Relaxed crystal structures

PaB4 (P4/mbm), relaxed in r2SCAN:
{"group": "P4/mbm", "cell": {"a": 7.1, "c": 4.005}, "sites": [["Pa", "4g", 0.1896, 0.6896, 0], ["B", "4e", 0, 0, 0.1993], ["B", "4h", 0.4119, 0.9119, 0.5], ["B", "8j", 0.0383, 0.1778, 0.5]]}

AcB4 (P4/mbm), relaxed in r2SCAN:
{"group": "P4/mbm", "cell": {"a": 7.477, "c": 4.304}, "sites": [["Ac", "4g", 0.1814, 0.6814, 0], ["B", "4e", 0, 0, 0.2094], ["B", "4h", 0.4084, 0.9084, 0.5], ["B", "8j", 0.0397, 0.1702, 0.5]]}

ThBeB3 (P4/mbm), relaxed in r2SCAN:
{"group": "P4/mbm", "cell": {"a": 7.71, "c": 4.052}, "sites": [["Th", "4g", 0.1926, 0.6926, 0], ["B", "4e", 0, 0, 0.2034], ["Be", "4h", 0.4002, 0.9002, 0.5], ["B", "8j", 0.04, 0.1626, 0.5]]}
